Relaxed structures from a DFT study of an O vacancy near the interface of SiO2 on the polar faces of 4H-SiC

They can include metastable forms and reference structures, such as a clean host or a free molecule. Learned potentials proposed many of the starting structures, and made any amorphous part.

A periodic cell (C182H16O125Si240, charge +1, net moment 1 μB), relaxed in HSE06:
563
Lattice="10.6704 11.089 0 -11.524 11.089 0 -0.8096 0.6209 25.9901" pbc="T T T"
C 4.054 4.629 0.526
C 3.651 15.69 0.486
C 3.156 7.619 0.644
C 2.743 18.702 0.634
C 0.933 5.266 0.719
C -4.941 6.847 0.704
C 6.158 6.874 0.679
C -2.826 9.036 0.709
C 8.28 9.136 0.708
C -3.553 12.137 0.745
C -6.57 12.73 0.668
C 4.518 12.694 0.654
C 0.533 16.4 0.716
C -0.189 0.186 0.786
C 1.916 2.402 0.821
C -1.061 3.102 0.828
C -1.923 6.116 0.82
C 0.188 8.291 0.824
C -5.784 9.812 0.79
C 5.323 9.8 0.845
C -8.756 10.565 0.782
C 2.322 10.562 0.778
C -0.67 11.204 0.776
C 1.465 13.469 0.766
C -1.506 14.148 0.793
C 6.634 14.938 0.762
C -4.486 14.984 0.778
C -2.349 17.188 0.761
C -0.243 19.412 0.796
C 7.522 11.929 0.868
Si 2.751 5.842 1.161
Si 3.212 13.968 1.236
Si 2.331 16.923 1.157
Si -6.221 8.078 1.337
Si 4.875 8.069 1.346
Si -4.059 10.333 1.285
Si 6.196 13.206 1.324
Si -7.862 13.992 1.279
Si -5.776 16.226 1.289
Si 5.32 16.19 1.284
Si -3.66 18.46 1.288
Si -2.365 4.355 1.385
Si -3.264 7.345 1.371
Si 1.896 8.825 1.369
Si -1.118 9.506 1.389
Si -7.041 11.045 1.382
Si 4.038 11.031 1.387
Si -10.019 11.763 1.433
Si 1.034 11.754 1.395
Si -4.909 13.272 1.369
Si 0.183 14.674 1.387
Si -2.781 15.429 1.38
Si -0.656 17.696 1.416
Si 1.478 19.908 1.352
Si -1.515 20.643 1.383
Si 0.645 3.582 1.507
Si -0.235 6.596 1.452
Si 6.999 10.259 1.529
Si -1.885 12.462 1.508
Si 9.203 12.463 1.47
C 2.739 5.834 3.119
C 2.33 16.923 3.112
C -3.225 7.325 3.243
C -6.215 8.068 3.218
C 4.877 8.06 3.231
C 1.909 8.805 3.248
C -4.058 10.315 3.199
C -4.918 13.245 3.248
C 6.19 13.216 3.222
C -7.886 13.989 3.192
C 3.204 13.977 3.16
C -5.79 16.205 3.191
C 5.311 16.187 3.184
C -3.644 18.427 3.2
C 1.485 19.895 3.235
C 0.633 3.611 3.329
C -2.354 4.369 3.254
C -0.216 6.57 3.296
C -1.095 9.523 3.266
C -7.049 11.038 3.256
C 4.04 11.029 3.261
C -10.033 11.762 3.295
C 1.045 11.757 3.27
C -1.915 12.481 3.339
C 9.185 12.492 3.32
C 0.199 14.701 3.262
C -2.78 15.455 3.252
C -0.651 17.672 3.271
C -1.511 20.634 3.261
C 7.022 10.265 3.351
Si 4.447 6.334 3.826
Si -4.506 8.577 3.845
Si 4.896 14.462 3.833
Si 1.923 15.21 3.818
Si -4.074 16.696 3.838
Si 4.026 17.422 3.816
Si 1.074 18.158 3.841
Si 0.214 1.885 3.949
Si 2.364 4.127 3.858
Si -0.654 4.853 3.916
Si -3.66 5.598 3.857
Si 1.501 7.073 3.863
Si -1.517 7.81 3.896
Si 6.586 8.531 3.896
Si -7.483 9.305 3.871
Si 3.61 9.301 3.883
Si 0.62 10.028 3.891
Si -2.368 10.755 3.907
Si 8.74 10.76 3.931
Si -5.341 11.522 3.874
Si 5.738 11.515 3.908
Si -8.318 12.269 3.886
Si 2.761 12.264 3.866
Si -0.211 12.989 3.926
Si -3.215 13.73 3.892
Si 7.879 13.724 3.889
Si -6.195 14.482 3.858
Si -1.073 15.941 3.884
Si -1.941 18.906 3.877
Si 0.206 21.115 3.896
C -3.652 5.596 5.743
C 4.451 6.338 5.729
C -4.504 8.568 5.738
C 4.894 14.465 5.734
C 1.924 15.213 5.727
C -4.076 16.69 5.734
C 4.032 17.429 5.719
C 1.071 18.161 5.736
C 0.205 1.895 5.811
C 2.352 4.126 5.753
C -0.653 4.851 5.781
C 1.497 7.071 5.752
C -1.509 7.807 5.772
C 6.588 8.545 5.773
C -7.484 9.304 5.761
C 3.613 9.301 5.771
C 0.624 10.029 5.779
C -2.369 10.756 5.782
C 8.735 10.761 5.798
C -5.347 11.508 5.76
C 5.741 11.509 5.781
C -8.33 12.263 5.777
C 2.76 12.26 5.763
C -0.221 12.988 5.795
C -3.22 13.725 5.769
C 7.875 13.723 5.769
C -6.202 14.472 5.751
C -1.076 15.943 5.761
C -1.938 18.903 5.762
C 0.203 21.118 5.782
Si 0.645 3.629 6.393
Si -2.369 4.362 6.38
Si 2.767 5.844 6.396
Si -0.213 6.581 6.38
Si -3.231 7.328 6.364
Si -6.208 8.064 6.371
Si 4.882 8.058 6.389
Si 1.91 8.798 6.397
Si -1.084 9.533 6.403
Si -4.077 10.279 6.402
Si 7.019 10.273 6.407
Si -7.051 11.024 6.4
Si 4.036 11.025 6.404
Si -10.033 11.756 6.417
Si 1.058 11.759 6.406
Si -1.94 12.487 6.387
Si 9.156 12.488 6.402
Si -4.929 13.229 6.383
Si 6.163 13.229 6.387
Si -7.899 13.982 6.402
Si 3.192 13.98 6.383
Si 0.219 14.721 6.376
Si -2.79 15.454 6.368
Si -5.787 16.203 6.362
Si 5.305 16.197 6.356
Si 2.341 16.931 6.376
Si -0.639 17.671 6.364
Si -3.651 18.41 6.375
Si 1.488 19.884 6.391
Si -1.505 20.621 6.408
C -0.208 6.583 8.249
C -3.232 7.334 8.235
C -2.788 15.449 8.244
C -5.792 16.204 8.242
C 5.303 16.201 8.236
C -0.634 17.674 8.239
C -3.654 18.42 8.243
C 0.649 3.629 8.264
C -2.363 4.359 8.251
C 2.763 5.843 8.286
C -6.207 8.064 8.262
C 4.886 8.061 8.275
C -9.185 8.797 8.278
C 1.909 8.797 8.282
C -1.084 9.536 8.282
C -4.079 10.281 8.288
C 7.019 10.279 8.292
C -7.057 11.021 8.291
C 4.036 11.021 8.292
C -10.04 11.76 8.299
C 1.055 11.76 8.29
C -1.944 12.481 8.255
C 9.153 12.483 8.265
C -4.938 13.217 8.261
C 6.159 13.218 8.263
C -7.904 13.976 8.293
C 3.192 13.976 8.278
C 0.222 14.72 8.251
C 2.337 16.932 8.271
C -1.507 20.625 8.286
Si -1.932 6.117 8.827
Si -1.48 14.197 8.845
Si -4.527 14.949 8.836
Si 6.567 14.949 8.837
Si -2.354 17.204 8.826
Si -1.054 3.108 8.856
Si 1.056 5.348 8.918
Si -4.93 6.831 8.887
Si -7.904 7.566 8.915
Si 3.19 7.566 8.925
Si 0.2 8.302 8.904
Si -2.798 9.047 8.905
Si -5.784 9.783 8.925
Si 5.311 9.783 8.926
Si -8.76 10.522 8.92
Si 2.333 10.523 8.917
Si -11.757 11.267 8.914
Si -0.662 11.268 8.907
Si -3.645 12.008 8.918
Si 7.45 12.008 8.921
Si -6.635 12.741 8.947
Si 4.459 12.743 8.94
Si -9.609 13.491 8.932
Si 1.487 13.493 8.919
Si -7.484 15.699 8.924
Si 3.611 15.699 8.912
Si 0.631 16.438 8.905
Si -5.354 17.92 8.894
Si -0.223 19.39 8.902
Si -3.222 20.134 8.908
C -1.042 3.094 10.711
C -1.933 6.122 10.671
C -1.469 14.183 10.702
C -4.539 14.937 10.684
C 6.559 14.938 10.683
C -2.356 17.209 10.671
C 1.054 5.343 10.822
C -4.929 6.831 10.78
C -7.901 7.569 10.817
C 3.194 7.567 10.824
C 0.195 8.295 10.789
C -2.801 9.046 10.796
C -5.785 9.784 10.826
C 5.312 9.783 10.824
C -8.767 10.524 10.804
C 2.329 10.524 10.8
C -11.763 11.275 10.8
C -0.667 11.275 10.793
C -3.644 12.012 10.824
C 7.453 12.012 10.826
C -9.613 13.5 10.833
C 1.484 13.501 10.819
C -7.482 15.699 10.826
C 3.615 15.7 10.814
C 0.629 16.434 10.81
C -5.354 17.918 10.785
C -0.229 19.384 10.789
C -3.225 20.134 10.797
C -6.641 12.74 10.871
C 4.456 12.74 10.863
Si -2.363 4.356 11.092
Si -2.789 15.443 11.089
Si -5.324 5.094 11.385
Si -0.257 6.562 11.398
Si -3.214 7.3 11.387
Si -9.197 8.799 11.419
Si 1.897 8.8 11.415
Si -1.083 9.544 11.393
Si -4.076 10.281 11.442
Si 7.023 10.279 11.439
Si -10.05 11.765 11.41
Si 1.046 11.767 11.398
Si 6.18 13.255 11.448
Si 0.179 14.713 11.447
Si -5.749 16.182 11.391
Si 2.34 16.934 11.447
Si -0.68 17.65 11.395
Si -3.637 18.387 11.388
Si -1.507 20.631 11.396
Si -1.509 1.426 11.456
Si 0.605 3.622 11.461
Si 2.766 5.843 11.457
Si -6.194 8.061 11.463
Si 4.904 8.059 11.464
Si -7.073 10.998 11.483
Si 4.024 10.998 11.474
Si -1.936 12.515 11.45
Si -4.916 13.254 11.453
Si -7.921 13.991 11.505
Si 3.176 13.994 11.491
C -2.358 4.339 12.814
C -2.785 15.426 12.811
C -5.279 5.082 13.262
C -0.286 6.531 13.296
C -3.196 7.269 13.28
C -9.217 8.796 13.291
C 1.877 8.796 13.284
C -1.082 9.558 13.26
C -4.078 10.281 13.33
C 7.021 10.278 13.323
C -10.048 11.766 13.265
C 1.05 11.77 13.25
C -5.705 16.17 13.269
C 2.359 16.949 13.348
C -0.71 17.62 13.293
C -3.621 18.356 13.28
C -1.506 20.646 13.262
C -1.515 1.452 13.427
C 0.562 3.625 13.41
C 2.782 5.857 13.36
C -6.177 8.055 13.402
C 4.92 8.053 13.401
C -7.079 10.98 13.403
C 4.021 10.98 13.392
C -1.942 12.541 13.422
C -4.903 13.267 13.384
C 6.194 13.267 13.376
C 3.156 14.015 13.447
C 0.138 14.718 13.393
C -7.943 14.011 13.464
Si -0.905 4.792 13.843
Si -3.46 5.437 13.788
Si -1.502 7.815 13.844
Si -1.329 15.881 13.837
Si -3.884 16.524 13.789
Si -1.927 18.902 13.843
Si -2.742 2.881 13.87
Si -6.543 6.298 13.914
Si 4.553 6.296 13.921
Si 1.42 7.073 13.891
Si -10.479 10.045 13.882
Si 0.618 10.049 13.869
Si -2.368 10.774 13.929
Si 8.729 10.774 13.925
Si 2.737 12.24 13.94
Si -3.167 13.97 13.871
Si 0.996 18.16 13.89
Si 0.222 1.872 13.993
Si 2.242 4.195 14.045
Si -4.433 8.526 13.959
Si 6.665 8.525 13.955
Si -7.541 9.214 14.034
Si 3.555 9.214 14.02
Si -5.358 11.519 13.969
Si 5.743 11.518 13.956
Si -8.365 12.236 13.963
Si -0.204 12.968 13.973
Si -6.176 14.504 13.962
Si 4.921 14.504 13.951
Si 1.818 15.287 14.028
C -2.38 4.406 15.129
C -2.8 15.495 15.127
H 1.258 7.149 15.338
H 0.84 18.229 15.337
O -6.311 6.159 15.543
O -1.558 7.944 15.474
O -10.428 10.211 15.526
O 0.67 10.226 15.51
O -1.985 19.033 15.473
O 4.778 6.156 15.55
O -4.107 8.56 15.589
O 6.991 8.56 15.585
O 3.32 8.928 15.632
O -2.362 10.508 15.559
O 8.734 10.512 15.555
O -5.481 11.532 15.586
O 5.638 11.531 15.571
O -8.578 12.117 15.592
O 2.528 12.131 15.568
O -0.003 12.761 15.631
O -6.02 14.717 15.592
O 5.081 14.717 15.582
O 1.556 15.582 15.642
O 0.419 1.652 15.653
O 1.974 4.478 15.661
O -7.768 8.938 15.652
Si -2.612 8.999 16.126
Si -3.038 20.092 16.12
H -2.398 4.446 16.214
Si -10.002 11.63 16.217
Si 1.101 11.651 16.181
H -2.815 15.537 16.212
Si -6.358 15.998 16.52
Si 4.744 15.998 16.508
H -0.716 1.766 17.095
Si 2.379 5.125 17.099
O 2.421 6.739 17.088
Si -8.023 8.249 17.113
Si 3.061 8.232 17.086
Si 5.78 11.834 17.134
Si -5.334 11.851 17.148
H -1.142 12.859 17.07
Si 1.96 16.228 17.079
O 2.016 17.842 17.086
O -4.103 12.878 17.314
O 7.011 12.853 17.333
O -7.665 15.65 17.404
O 3.435 15.651 17.388
O -4.853 5.272 17.654
O -2.358 8.933 17.696
O -6.665 12.571 17.748
O 4.444 12.55 17.719
O -5.278 16.365 17.657
O -2.786 20.04 17.689
O -6.572 8.198 17.81
O 4.518 8.169 17.769
O -9.886 11.492 17.819
O 1.226 11.523 17.777
O -5.06 10.426 17.881
O 6.044 10.401 17.852
O -1.532 12.635 17.924
O -1.09 1.567 17.962
O 2.058 9.099 18.014
O -9.023 9.099 18.062
O 1.487 4.587 18.342
O 1.06 15.683 18.307
Si -2.937 13.255 18.363
Si 8.162 13.251 18.391
O -2.423 3.786 18.509
O -2.822 14.874 18.494
Si 5.553 9.059 18.614
O -2.178 6.478 18.746
Si -5.538 9.087 18.66
O -2.602 17.566 18.683
Si -9.631 10.318 18.935
Si 1.439 10.326 18.863
Si -3.152 19.073 18.924
Si -2.722 7.994 18.952
O -4.763 19.168 19.04
O -4.328 8.1 19.074
Si -7.002 13.319 19.149
Si 4.09 13.298 19.114
Si -5.273 5.03 19.239
O 2.529 13.681 19.237
O -8.566 13.7 19.308
Si -5.667 16.134 19.252
O -6.08 14.589 19.43
O 5.015 14.563 19.411
Si -2.463 5.066 19.495
O 0.002 10.049 19.526
Si -2.846 16.166 19.469
Si 1.433 14.791 19.62
Si 1.845 3.709 19.67
H -6.707 17.042 19.727
H 4.343 17.016 19.702
O -0.37 21.101 19.654
O -3.371 12.564 19.762
O 7.739 12.572 19.799
O 4.804 9.541 19.947
O -6.251 9.567 20.014
O -3.939 5.229 20.135
O 2.438 10.647 20.113
O -4.317 16.316 20.127
O 0.484 3.011 20.215
O -8.604 10.665 20.162
O 0.076 14.095 20.162
O -2.035 8.595 20.278
O 4.48 12.23 20.254
O -6.584 12.262 20.287
O -2.478 19.653 20.257
Si 3.982 10.745 20.605
O -1.748 15.952 20.628
O -1.403 4.811 20.684
Si -1.001 9.74 20.743
Si -7.06 10.78 20.68
Si -1.442 20.754 20.809
O 2.375 4.655 20.91
O 2.001 15.718 20.852
Si -0.578 3.57 21.311
O 9.217 10.944 21.294
O -1.851 11.003 21.273
Si 8.21 12.212 21.291
Si -2.863 12.271 21.256
Si -0.956 14.693 21.27
O -2.004 13.565 21.724
O -1.58 2.405 21.81
O 1.037 6.723 21.773
O 0.661 17.759 21.785
O -0.105 9.143 21.965
O -0.66 20.08 22.063
Si 1.592 5.252 22.196
O 4.385 10.634 22.168
O -6.603 10.718 22.237
O -4.173 12.02 22.192
O 6.852 11.959 22.177
Si 1.241 16.292 22.166
O 0.329 4.244 22.506
O -0.019 15.288 22.47
Si 0.254 7.779 22.701
Si -0.229 18.698 22.755
Si 5.569 11.352 22.996
Si -5.468 11.547 23.06
O -1.145 7.08 23.183
O -1.564 17.865 23.188
O 2.15 16.468 23.497
O 2.412 5.486 23.574
O -6.239 12.709 23.849
O -2.217 4.714 24.015
O 6.203 10.21 23.999
O 4.829 12.422 23.956
O 1.1 7.969 24.068
O -2.715 15.551 24.12
O 0.708 18.971 24.056
O 3.845 8.107 24.245
O 3.845 14.719 24.235
O -7.504 14.77 24.213
O -5.991 5.971 24.315
O -7.18 8.139 24.273
O -4.443 8.256 24.287
O -4.934 10.661 24.291
O 8.732 10.864 24.277
O -11.031 11.351 24.341
O -1.759 13.124 24.332
O -6.523 17.015 24.327
Si -1.575 6.169 24.389
O -8.725 10.077 24.351
O 2.4 10.131 24.376
O -2.385 10.377 24.358
O 0.005 11.248 24.358
O -8.827 12.632 24.386
O 2.211 12.682 24.376
O -0.98 2.391 24.452
Si -1.981 16.983 24.466
Si 3.604 5.146 24.627
Si 3.312 16.186 24.59
Si -5.788 7.501 24.825
Si 5.264 7.474 24.766
Si -8.668 8.525 24.776
Si 2.415 8.578 24.795
Si -3.792 9.681 24.842
Si 3.694 13.224 24.764
Si -7.405 13.295 24.769
Si -0.885 0.815 24.933
Si -9.543 11.311 24.934
Si 1.504 11.338 24.926
Si -1.464 11.633 24.903
Si -1.471 3.757 25.079
Si 7.333 10.644 25.067
Si -2.722 14.213 25.063
O -0.307 5.45 25.302
O -0.584 16.789 25.305
O -3.066 17.876 25.304
O -2.515 6.973 25.391
O -4.062 13.226 25.362
O 6.987 12.238 25.473
H 1.072 3.019 25.715
H -4.798 4.469 25.657
H -0.633 8.884 25.72
H -6.624 10.449 25.688
H 4.58 10.452 25.743
H 0.572 14.094 25.662
H -5.272 15.587 25.673
H -1.079 20.004 25.691
